Relaxed crystal structures

Cs2Ag2HfTe4 (C222), relaxed in r2SCAN+rVV10:
{"group": "C222", "cell": {"a": 6.542, "b": 15.196, "c": 6.534}, "sites": [["Cs", "4k", 0.25, 0.25, 0.2612], ["Ag", "2a", 0, 0, 0], ["Ag", "2c", 0.5, 0, 0.5], ["Hf", "2b", 0, 0.5, 0], ["Te", "8l", 0.2405, 0.3943, 0.7608]]}

Cs2Na2TiTe4 (C222), relaxed in r2SCAN+rVV10:
{"group": "C222", "cell": {"a": 7.167, "b": 14.75, "c": 7.039}, "sites": [["Cs", "4k", 0.25, 0.25, 0.2695], ["Na", "2a", 0, 0, 0], ["Na", "2c", 0.5, 0, 0.5], ["Ti", "2b", 0, 0.5, 0], ["Te", "8l", 0.209, 0.3921, 0.7916]]}

Cs4HfTe4 (P-43m), relaxed in r2SCAN+rVV10:
{"group": "P-43m", "cell": {"a": 7.612}, "sites": [["Hf", "1a", 0, 0, 0], ["Te", "4e", 0.2067, 0.2067, 0.2067], ["Cs", "4e", 0.7078, 0.7078, 0.7078]]}

Cs2Na2ZrTe4 (C222), relaxed in r2SCAN+rVV10:
{"group": "C222", "cell": {"a": 7.179, "b": 15.061, "c": 7.098}, "sites": [["Cs", "4k", 0.25, 0.25, 0.2662], ["Na", "2a", 0, 0, 0], ["Na", "2c", 0.5, 0, 0.5], ["Zr", "2b", 0, 0.5, 0], ["Te", "8l", 0.2187, 0.3901, 0.7816]]}

Cs2MgHfTe4 (C222), relaxed in r2SCAN+rVV10:
{"group": "C222", "cell": {"a": 6.784, "b": 14.905, "c": 6.596}, "sites": [["Cs", "4k", 0.25, 0.25, 0.2674], ["Mg", "2a", 0, 0, 0], ["Hf", "2b", 0, 0.5, 0], ["Te", "8l", 0.2408, 0.3975, 0.7653]]}

Cs2Li2HfTe4 (C222), relaxed in r2SCAN:
{"group": "C222", "cell": {"a": 6.774, "b": 15.171, "c": 6.757}, "sites": [["Cs", "4k", 0.25, 0.25, 0.2611], ["Li", "2a", 0, 0, 0], ["Li", "2c", 0.5, 0, 0.5], ["Hf", "2b", 0, 0.5, 0], ["Te", "8l", 0.2357, 0.3996, 0.7651]]}
